Relaxed point defects in GaTaO4 (Pnc2)

Each is one defect in a periodic cell, named by the atoms that it adds and removes. Nearby atoms may have rearranged, and its site needn't be the most stable one. Unless it was free, the lattice is the bulk crystal's, which may come from another functional.

W in place of one Ga atom (Ga15O64Ta16W, charge +3), loosely relaxed in r2SCAN:
96
Lattice="0 9.2737 -5.5755 0 9.2737 5.5755 9.8709 0 -5.5755" pbc="T T T"
O 9.02 8.255 -9.587
Ta 7.331 9.277 -9.127
Ga 9.857 11.605 -8.314
O 8.242 10.542 -8.057
O 8.245 5.93 -8.048
O 6.541 7.995 -8.025
O 5.793 10.536 -6.855
O 9.031 3.344 -6.84
O 5.803 5.892 -6.812
O 4.027 8.031 -6.83
O 8.992 8.01 -6.808
O 8.967 12.682 -6.832
Ta 7.399 6.945 -6.36
Ta 7.386 11.605 -6.393
Ga 4.936 4.638 -5.565
Ga 4.928 9.291 -5.619
Ga 9.858 13.934 -5.61
W 0 9.277 -5.547
Ga 4.936 13.911 -5.511
O 6.574 3.599 -5.257
O 3.297 5.676 -5.257
O 8.269 5.66 -5.262
O 6.543 8.245 -5.268
O 3.257 10.295 -5.277
O 8.246 10.325 -5.272
O 6.562 12.883 -5.258
O 8.248 15.005 -5.278
O 8.3 1.075 -5.246
O 1.571 8.203 -5.248
O 4.057 8.203 -4.057
O 8.979 12.885 -4.073
O 4.039 3.57 -4.025
O 9.011 3.558 -4.028
O 5.832 5.706 -4.024
O 8.989 8.208 -4.008
O 0.852 10.295 -4.012
O 5.789 10.357 -4.044
O 4.063 12.827 -4.034
O 5.809 14.995 -4.034
Ta 2.433 4.643 -3.602
Ta 7.438 4.634 -3.602
Ta 2.542 9.273 -3.552
Ta 7.385 9.296 -3.633
Ta 2.468 13.875 -3.611
Ta 7.405 13.945 -3.61
Ga 9.834 11.642 -2.911
Ga 4.946 2.322 -2.846
Ga 4.926 6.953 -2.844
Ga 4.941 11.603 -2.791
Ga 4.931 16.218 -2.79
Ga 0.014 6.943 -2.739
O 3.288 1.274 -2.473
O 1.61 3.315 -2.463
O 6.557 3.368 -2.49
O 3.316 5.907 -2.489
O 8.262 5.961 -2.463
O 1.63 8.006 -2.482
O 6.584 8.001 -2.473
O 8.269 10.551 -2.49
O 1.626 12.619 -2.473
O 6.575 12.654 -2.468
O 3.296 15.167 -2.468
O 3.33 10.554 -2.449
O 0.904 5.865 -1.258
O 4.078 8.012 -1.278
O 5.844 10.516 -1.255
O 0.84 15.203 -1.266
O 4.101 3.41 -1.217
O 5.772 5.864 -1.217
O 0.88 10.538 -1.233
O 4.069 12.655 -1.237
O 0.828 1.156 -1.124
O 9.041 8.121 -1.121
Ta 2.579 2.391 -0.854
Ta 7.293 6.885 -0.854
Ta 7.378 11.648 -0.867
Ta 2.492 16.174 -0.867
Ta 2.485 6.943 -0.817
Ta 2.473 11.603 -0.784
Ga 0.014 4.614 -0.035
Ga 0 9.275 -0.013
Ga 4.944 9.256 -0.043
O 1.622 3.542 0.297
O 3.31 5.665 0.318
O 1.625 8.223 0.303
O 6.614 8.254 0.298
O 3.328 10.303 0.308
O 1.602 12.888 0.313
O 0.895 5.664 1.499
O 4.082 8.192 1.533
O 5.814 10.346 1.519
O 0.861 14.993 1.545
O 0.883 10.34 1.568
Ta 2.487 9.253 1.942
Ga 0.039 6.904 2.659
O 1.601 7.997 3.084

W in place of one Ga atom (Ga15O64Ta16W, charge +1, atomic moments summing to 1.9 μB), loosely relaxed in r2SCAN:
96
Lattice="0 9.2737 -5.5755 0 9.2737 5.5755 9.8709 0 -5.5755" pbc="T T T"
O 9.001 8.221 -9.577
Ta 7.344 9.305 -9.163
Ga 9.859 11.615 -8.332
O 8.245 5.921 -8.052
O 8.245 10.548 -8.055
O 6.558 7.999 -8.049
O 9.004 3.383 -6.827
O 5.814 5.887 -6.823
O 4.074 8.021 -6.83
O 8.999 8.013 -6.808
O 5.81 10.529 -6.833
O 8.983 12.669 -6.82
Ta 7.403 6.951 -6.385
Ta 7.395 11.596 -6.387
Ga 4.942 9.278 -5.607
Ga 4.937 13.912 -5.562
Ga 9.868 13.921 -5.591
W 0.001 9.276 -5.523
O 8.161 1.091 -5.252
O 6.555 3.601 -5.262
O 3.316 5.673 -5.263
O 8.255 5.674 -5.264
O 1.71 8.184 -5.256
O 6.561 8.237 -5.269
O 3.297 10.309 -5.268
O 8.249 10.319 -5.268
O 6.56 12.878 -5.268
O 8.248 14.972 -5.268
O 4.054 3.572 -4.033
O 9.004 3.573 -4.024
O 5.818 5.704 -4.031
O 4.097 8.211 -4.021
O 8.994 8.209 -4.013
O 0.869 10.33 -4.001
O 5.807 10.351 -4.046
O 4.061 12.835 -4.042
O 8.989 12.859 -4.044
O 5.812 14.986 -4.042
Ta 2.457 4.643 -3.611
Ta 7.412 4.635 -3.61
Ta 2.528 9.242 -3.591
Ta 7.396 9.281 -3.615
Ta 2.468 13.894 -3.615
Ta 7.406 13.928 -3.613
Ga 4.931 2.332 -2.81
Ga 0.011 6.937 -2.758
Ga 4.94 6.942 -2.805
Ga 4.93 11.593 -2.805
Ga 9.858 11.617 -2.826
Ga 4.942 16.229 -2.806
O 3.311 1.275 -2.478
O 1.628 3.347 -2.476
O 6.56 3.36 -2.483
O 3.311 5.913 -2.482
O 8.247 5.929 -2.476
O 1.628 8.001 -2.48
O 6.562 8 -2.477
O 3.313 10.549 -2.473
O 8.252 10.554 -2.485
O 1.627 12.627 -2.478
O 6.551 12.648 -2.492
O 3.322 15.173 -2.493
O 4.061 8.016 -1.256
O 5.797 10.526 -1.255
O 0.868 15.164 -1.254
O 0.873 1.247 -1.216
O 4.081 3.393 -1.239
O 0.887 5.88 -1.245
O 5.794 5.883 -1.241
O 8.998 8.03 -1.211
O 0.872 10.536 -1.232
O 4.058 12.66 -1.248
Ta 7.373 11.629 -0.859
Ta 2.497 16.193 -0.86
Ta 2.516 2.348 -0.833
Ta 7.361 6.931 -0.832
Ta 2.474 6.952 -0.813
Ta 2.467 11.598 -0.808
Ga 0.003 4.627 -0.015
Ga -0.001 9.274 -0.005
Ga 4.93 9.268 -0.03
Ga 4.935 13.911 -0.012
O 1.623 3.575 0.307
O 3.312 5.67 0.307
O 1.621 8.23 0.306
O 6.573 8.239 0.309
O 3.309 10.311 0.307
O 1.615 12.875 0.31
O 0.885 5.69 1.528
O 4.064 8.198 1.531
O 0.879 10.341 1.564
O 5.774 10.336 1.552
O 0.867 14.979 1.55
Ta 2.474 9.269 1.96
Ga 0.015 6.928 2.742
O 1.62 7.992 3.088

W in place of one Ga atom (Ga15O64Ta16W, charge -1), loosely relaxed in r2SCAN:
96
Lattice="0 9.2737 -5.5755 0 9.2737 5.5755 9.8709 0 -5.5755" pbc="T T T"
O 9.151 8.048 -9.429
Ta 7.584 9.317 -9.339
Ga 9.798 11.752 -8.253
O 6.653 8.008 -8.103
O 8.265 5.861 -8.031
O 8.215 10.575 -8.048
O 8.977 3.43 -6.836
O 4.102 8.026 -6.831
O 5.764 10.536 -6.773
O 8.963 12.7 -6.771
O 9.044 7.997 -6.74
Ta 7.399 7.015 -6.456
Ta 7.36 11.561 -6.402
Ga 9.831 4.655 -5.557
Ga 4.909 9.249 -5.533
O 8.215 1.246 -5.324
O 6.543 3.641 -5.266
O 3.336 5.64 -5.265
O 8.211 5.716 -5.273
O 1.661 8.04 -5.324
O 6.574 8.245 -5.259
W 0.002 9.275 -5.254
O 3.249 10.295 -5.295
O 8.243 10.321 -5.264
O 6.556 12.879 -5.287
O 8.279 14.962 -5.26
O 4.041 12.826 -4.074
O 5.837 15.004 -4.075
O 4.097 3.54 -4.036
O 8.97 3.66 -4.001
O 5.781 5.742 -4.037
O 4.075 8.237 -4.018
O 9.009 8.233 -3.959
O 5.8 10.352 -4.039
O 8.997 12.837 -4.027
O 0.727 10.507 -3.853
Ta 2.299 9.238 -3.76
Ta 2.522 4.592 -3.609
Ta 7.358 4.691 -3.609
Ta 7.396 9.284 -3.61
Ta 2.464 13.914 -3.633
Ta 7.416 13.919 -3.634
Ga 4.963 2.264 -2.824
Ga 4.914 7.016 -2.824
Ga 4.863 11.549 -2.828
Ga 9.852 11.599 -2.763
Ga 5.015 16.28 -2.826
Ga 0.084 6.803 -2.682
O 3.299 1.269 -2.469
O 1.624 3.33 -2.476
O 6.555 3.371 -2.486
O 3.322 5.91 -2.484
O 8.255 5.953 -2.476
O 1.662 7.98 -2.473
O 6.577 8.012 -2.469
O 3.224 10.548 -2.528
O 8.23 10.572 -2.49
O 1.615 12.694 -2.456
O 6.504 12.653 -2.543
O 3.372 15.178 -2.54
O 4.059 3.396 -1.264
O 5.818 5.886 -1.265
O 5.776 10.53 -1.255
O 4.07 12.654 -1.266
O 0.901 15.126 -1.262
O 5.808 15.176 -1.267
O 0.915 5.857 -1.197
O 4.113 8.02 -1.197
O 0.833 10.56 -1.166
O 0.841 1.255 -1.129
O 9.034 8.03 -1.129
Ta 2.481 11.543 -0.878
Ta 7.323 11.68 -0.902
Ta 2.553 16.152 -0.898
Ta 2.472 2.354 -0.834
Ta 7.404 6.93 -0.835
Ta 2.519 6.996 -0.826
Ga 4.941 13.917 -0.054
Ga 4.939 4.64 -0.021
Ga 0.003 9.278 0.036
Ga 4.969 9.308 0.042
Ga 0.047 13.902 0.018
O 1.598 3.595 0.316
O 3.322 5.678 0.289
O 1.633 8.235 0.311
O 6.627 8.261 0.279
O 3.302 10.311 0.317
O 1.666 12.839 0.302
O 0.882 5.721 1.547
O 4.077 8.202 1.537
O 0.868 10.322 1.616
O 5.801 10.315 1.56
O 0.911 14.898 1.572
Ta 2.481 9.271 1.965
Ga 0.026 6.956 2.811
O 1.648 7.984 3.087

W in place of one Ga atom (Ga15O64Ta16W, charge -3), loosely relaxed in r2SCAN:
96
Lattice="0 9.2737 -5.5755 0 9.2737 5.5755 9.8709 0 -5.5755" pbc="T T T"
W 9.869 9.266 -10.805
O 9.081 7.892 -9.46
Ta 7.655 9.271 -9.381
Ga 9.79 11.751 -8.267
O 6.654 7.975 -8.071
O 8.256 5.814 -8.012
O 8.227 10.569 -8.032
O 8.976 3.421 -6.84
O 4.092 8.014 -6.83
O 5.762 10.507 -6.764
O 8.974 12.681 -6.776
O 9.038 7.992 -6.718
Ta 7.391 7.018 -6.474
Ta 7.36 11.527 -6.428
Ga 9.828 4.641 -5.562
Ga 4.891 9.221 -5.506
O 8.236 1.247 -5.32
O 6.535 3.627 -5.271
O 8.2 5.701 -5.276
O 1.641 8.015 -5.317
O 3.272 10.307 -5.275
O 8.237 10.311 -5.251
O 6.549 12.85 -5.302
O 8.249 14.913 -5.27
O 6.569 8.226 -5.245
O 4.048 12.827 -4.064
O 5.823 14.979 -4.064
O 4.101 3.524 -4.038
O 8.97 3.658 -4.012
O 5.771 5.733 -4.038
O 4.053 8.203 -4.038
O 9.004 8.219 -3.964
O 5.794 10.333 -4.026
O 8.996 12.809 -4.026
O 0.794 10.637 -3.887
Ta 2.219 9.26 -3.8
Ta 2.457 13.898 -3.652
Ta 7.414 13.908 -3.652
Ta 2.524 4.574 -3.624
Ta 7.349 4.683 -3.625
Ta 7.395 9.269 -3.611
Ga 4.975 2.24 -2.833
Ga 4.896 7.017 -2.835
Ga 4.852 11.533 -2.824
Ga 9.854 11.588 -2.75
Ga 5.02 16.274 -2.823
Ga 0.083 6.778 -2.69
O 6.508 12.627 -2.551
O 3.313 1.252 -2.463
O 1.623 3.338 -2.486
O 6.557 3.359 -2.491
O 3.314 5.899 -2.49
O 8.249 5.92 -2.487
O 1.645 7.963 -2.454
O 6.558 8.006 -2.463
O 8.232 10.547 -2.484
O 3.22 10.555 -2.493
O 3.364 15.176 -2.55
O 1.616 12.715 -2.438
O 4.06 3.392 -1.28
O 5.811 5.866 -1.28
O 5.777 10.514 -1.251
O 4.079 12.648 -1.258
O 0.893 15.111 -1.265
O 5.793 15.157 -1.26
O 0.85 1.293 -1.173
O 0.897 5.85 -1.2
O 4.109 8.024 -1.189
O 9.024 7.964 -1.171
O 0.833 10.541 -1.146
Ta 7.411 6.938 -0.852
Ta 2.482 11.516 -0.898
Ta 7.326 11.66 -0.901
Ta 2.542 16.143 -0.901
Ta 2.461 2.32 -0.849
Ta 2.511 7.005 -0.849
Ga 4.936 13.905 -0.058
Ga 4.936 4.63 -0.047
Ga 0 9.269 0.043
Ga 0.04 13.889 0.016
Ga 4.978 9.307 0.073
O 1.62 3.619 0.304
O 3.321 5.68 0.275
O 1.631 8.222 0.323
O 6.599 8.225 0.299
O 3.299 10.305 0.331
O 1.669 12.83 0.3
O 3.335 14.904 0.306
O 0.876 5.724 1.548
O 4.073 8.194 1.548
O 5.815 10.324 1.541
O 0.866 10.313 1.611
O 0.902 14.874 1.563
Ta 2.475 9.263 1.966
Ga 0.016 6.945 2.821
O 1.639 7.983 3.092

W in place of one Ga atom (Ga15O64Ta16W, charge -2, atomic moments summing to 0.9 μB), loosely relaxed in r2SCAN:
96
Lattice="0 9.2737 -5.5755 0 9.2737 5.5755 9.8709 0 -5.5755" pbc="T T T"
O 9.111 7.973 -9.427
Ta 7.63 9.305 -9.357
Ga 9.798 11.759 -8.25
O 6.659 8.002 -8.087
O 8.26 5.84 -8.015
O 8.225 10.579 -8.034
O 8.977 3.433 -6.831
O 4.101 8.029 -6.827
O 5.765 10.528 -6.762
O 8.967 12.7 -6.762
O 9.043 7.994 -6.72
Ta 7.395 7.02 -6.46
Ta 7.362 11.552 -6.408
Ga 9.831 4.656 -5.55
Ga 4.903 9.242 -5.515
O 8.234 1.25 -5.331
O 6.541 3.64 -5.264
O 3.337 5.643 -5.263
O 8.206 5.715 -5.27
O 1.644 8.037 -5.33
O 3.264 10.306 -5.283
O 8.242 10.321 -5.255
O 6.553 12.87 -5.29
O 8.266 14.941 -5.261
O 6.574 8.242 -5.248
W 0 9.279 -5.234
O 4.044 12.832 -4.065
O 5.833 14.998 -4.067
O 4.102 3.54 -4.035
O 8.969 3.664 -3.997
O 5.777 5.743 -4.036
O 4.065 8.228 -4.022
O 9.009 8.233 -3.958
O 5.8 10.349 -4.028
O 9 12.829 -4.019
O 0.768 10.581 -3.852
Ta 2.251 9.251 -3.777
Ta 2.525 4.591 -3.61
Ta 7.354 4.693 -3.61
Ta 7.398 9.283 -3.602
Ta 2.463 13.915 -3.636
Ta 7.416 13.916 -3.637
Ga 4.97 2.261 -2.823
Ga 4.908 7.021 -2.822
Ga 4.858 11.546 -2.822
Ga 9.859 11.598 -2.751
Ga 5.021 16.284 -2.822
Ga 0.081 6.796 -2.675
O 3.308 1.27 -2.464
O 1.628 3.341 -2.478
O 6.558 3.37 -2.484
O 3.32 5.913 -2.483
O 8.25 5.942 -2.477
O 1.652 7.977 -2.458
O 6.569 8.013 -2.463
O 3.22 10.554 -2.511
O 8.233 10.568 -2.485
O 6.506 12.645 -2.542
O 3.372 15.186 -2.541
O 1.619 12.715 -2.44
O 4.061 3.4 -1.271
O 5.815 5.883 -1.271
O 5.777 10.528 -1.251
O 4.076 12.657 -1.26
O 0.901 15.124 -1.256
O 5.801 15.173 -1.26
O 0.853 1.292 -1.154
O 0.911 5.858 -1.187
O 4.111 8.029 -1.185
O 9.026 7.991 -1.153
O 0.834 10.562 -1.146
Ta 2.483 11.538 -0.884
Ta 7.326 11.676 -0.897
Ta 2.551 16.156 -0.894
Ta 2.465 2.343 -0.831
Ta 7.412 6.941 -0.832
Ta 2.517 7.005 -0.832
Ga 4.94 13.915 -0.051
Ga 4.939 4.64 -0.032
Ga 0.003 9.278 0.043
Ga 0.048 13.901 0.026
Ga 4.975 9.316 0.061
O 1.612 3.616 0.314
O 3.325 5.686 0.287
O 1.635 8.236 0.32
O 6.613 8.252 0.29
O 3.303 10.316 0.329
O 1.671 12.842 0.305
O 4.076 8.207 1.548
O 0.88 5.729 1.556
O 0.869 10.323 1.616
O 5.812 10.327 1.556
O 0.911 14.894 1.577
Ta 2.479 9.275 1.973
Ga 0.02 6.957 2.824
O 1.645 7.989 3.091

W in place of one Ga atom (Ga15O64Ta16W, atomic moments summing to 0.9 μB), loosely relaxed in r2SCAN:
96
Lattice="0 9.2737 -5.5755 0 9.2737 5.5755 9.8709 0 -5.5755" pbc="T T T"
O 9.027 8.216 -9.55
Ta 7.371 9.315 -9.17
Ga 9.791 11.724 -8.261
O 8.241 5.906 -8.051
O 6.579 8.006 -8.058
O 8.2 10.564 -8.02
O 4.103 7.995 -6.852
O 8.993 3.376 -6.819
O 9 8.006 -6.796
O 5.771 10.52 -6.8
O 8.939 12.689 -6.783
Ta 7.399 6.953 -6.392
Ta 7.346 11.571 -6.359
Ga 9.843 4.641 -5.579
Ga 9.865 9.268 -5.567
Ga 4.911 9.225 -5.548
O 1.702 8.052 -5.384
W 0.138 9.321 -5.368
O 6.566 3.593 -5.254
O 8.231 5.688 -5.256
O 6.574 8.232 -5.261
O 3.276 10.301 -5.321
O 8.248 10.319 -5.256
O 6.541 12.885 -5.257
O 8.254 14.962 -5.252
O 8.211 1.098 -5.231
O 4.041 12.821 -4.083
O 5.818 14.988 -4.051
O 4.078 3.552 -4.032
O 8.965 3.63 -4.008
O 5.802 5.721 -4.048
O 4.086 8.232 -4.028
O 9.004 8.215 -3.997
O 5.82 10.357 -4.05
O 8.985 12.844 -4.029
O 0.745 10.531 -3.894
Ta 2.308 9.247 -3.788
Ta 2.451 13.883 -3.659
Ta 2.476 4.613 -3.647
Ta 7.372 4.667 -3.578
Ta 7.404 9.281 -3.605
Ta 7.396 13.903 -3.605
Ga 4.937 2.318 -2.811
Ga 4.919 7.002 -2.833
Ga 4.879 11.545 -2.82
Ga 9.856 11.604 -2.811
Ga 4.969 16.236 -2.83
Ga 0.013 6.898 -2.75
O 3.361 15.148 -2.56
O 3.306 1.277 -2.488
O 1.626 3.337 -2.485
O 6.548 3.359 -2.466
O 3.305 5.906 -2.515
O 8.259 5.946 -2.475
O 1.611 7.989 -2.522
O 6.582 8.012 -2.465
O 3.231 10.549 -2.534
O 8.259 10.544 -2.467
O 6.537 12.62 -2.493
O 1.605 12.686 -2.466
O 4.088 3.415 -1.258
O 5.83 5.898 -1.265
O 4.077 12.639 -1.262
O 0.891 15.115 -1.282
O 5.823 15.148 -1.266
O 0.885 1.236 -1.176
O 0.869 5.87 -1.244
O 4.078 7.999 -1.238
O 9.061 8.018 -1.151
O 5.801 10.504 -1.245
O 0.826 10.555 -1.188
Ta 2.529 2.382 -0.852
Ta 2.47 6.968 -0.867
Ta 2.476 11.539 -0.891
Ta 2.557 16.106 -0.934
Ta 7.424 6.959 -0.824
Ta 7.374 11.602 -0.844
Ga 4.948 4.687 -0.013
Ga 4.936 9.251 -0.026
Ga 0.017 13.908 -0.004
Ga 4.957 13.877 -0.036
O 1.596 3.581 0.287
O 3.301 5.679 0.264
O 1.629 8.233 0.282
O 6.594 8.243 0.316
O 3.312 10.302 0.297
O 1.643 12.847 0.283
O 3.344 14.902 0.295
O 0.877 5.704 1.517
O 4.087 8.205 1.527
O 0.87 14.946 1.547
O 0.873 10.323 1.592
O 5.788 10.335 1.554
Ta 2.482 9.268 1.942
Ga 0.028 6.944 2.778
O 1.655 7.969 3.052

W in place of one Ga atom (Ga15O64Ta16W, charge +2, atomic moments summing to 1 μB), loosely relaxed in r2SCAN:
96
Lattice="0 9.2737 -5.5755 0 9.2737 5.5755 9.8709 0 -5.5755" pbc="T T T"
O 9.018 8.241 -9.611
Ta 7.334 9.29 -9.158
Ga 9.859 11.602 -8.33
O 8.245 5.926 -8.057
O 8.239 10.54 -8.069
O 6.552 7.998 -8.045
O 5.791 10.532 -6.852
O 9.018 3.357 -6.843
O 5.809 5.89 -6.823
O 4.047 8.019 -6.829
O 8.995 8.011 -6.819
O 8.97 12.671 -6.835
Ta 7.401 6.948 -6.375
Ta 7.383 11.599 -6.397
Ga 4.934 9.279 -5.614
Ga 9.864 9.274 -5.585
Ga 9.856 13.919 -5.606
W 0.021 9.291 -5.542
Ga 4.947 13.94 -5.541
O 6.56 3.591 -5.266
O 3.304 5.668 -5.257
O 8.256 5.662 -5.27
O 6.551 8.24 -5.274
O 3.279 10.301 -5.272
O 8.242 10.323 -5.278
O 6.556 12.881 -5.269
O 8.241 14.981 -5.273
O 1.644 8.186 -5.249
O 5.797 10.353 -4.055
O 8.979 12.874 -4.07
O 4.041 3.564 -4.026
O 9.003 3.554 -4.038
O 5.822 5.695 -4.037
O 4.08 8.198 -4.04
O 8.985 8.208 -4.021
O 0.872 10.308 -3.997
O 4.054 12.833 -4.05
O 5.806 14.991 -4.035
Ta 2.441 4.638 -3.607
Ta 7.423 4.629 -3.61
Ta 2.541 9.246 -3.565
Ta 7.386 9.286 -3.624
Ta 2.461 13.892 -3.612
Ta 7.399 13.939 -3.616
Ga 9.836 11.646 -2.886
Ga 4.937 2.32 -2.837
Ga 0.008 6.941 -2.755
Ga 4.938 6.933 -2.818
Ga 4.929 11.599 -2.809
Ga 4.935 16.226 -2.796
O 3.285 1.277 -2.466
O 1.616 3.324 -2.46
O 6.553 3.358 -2.493
O 3.308 5.904 -2.485
O 8.253 5.934 -2.48
O 1.621 7.997 -2.48
O 6.562 7.998 -2.485
O 3.319 10.551 -2.464
O 8.269 10.551 -2.498
O 1.624 12.622 -2.477
O 6.559 12.645 -2.491
O 3.31 15.172 -2.484
O 0.889 5.869 -1.251
O 4.053 8.018 -1.273
O 5.813 10.517 -1.269
O 0.862 15.17 -1.259
O 4.099 3.416 -1.225
O 5.787 5.885 -1.241
O 9 8.042 -1.184
O 0.873 10.536 -1.229
O 4.06 12.66 -1.245
O 0.847 1.199 -1.116
Ta 7.371 11.632 -0.872
Ta 2.491 16.175 -0.86
Ta 2.575 2.39 -0.833
Ta 2.469 6.948 -0.816
Ta 7.349 6.924 -0.846
Ta 2.468 11.6 -0.802
Ga 0.001 4.619 -0.026
Ga 4.93 9.262 -0.049
Ga 4.937 13.908 -0.003
O 1.616 3.56 0.299
O 3.306 5.671 0.311
O 1.617 8.229 0.307
O 6.576 8.236 0.304
O 3.315 10.309 0.308
O 8.204 10.324 0.283
O 1.604 12.875 0.314
O 0.883 5.682 1.521
O 4.07 8.198 1.534
O 5.79 10.338 1.527
O 0.861 14.982 1.547
O 0.874 10.341 1.578
Ta 2.478 9.259 1.95
Ga 0.016 6.934 2.723
O 1.611 8.001 3.093
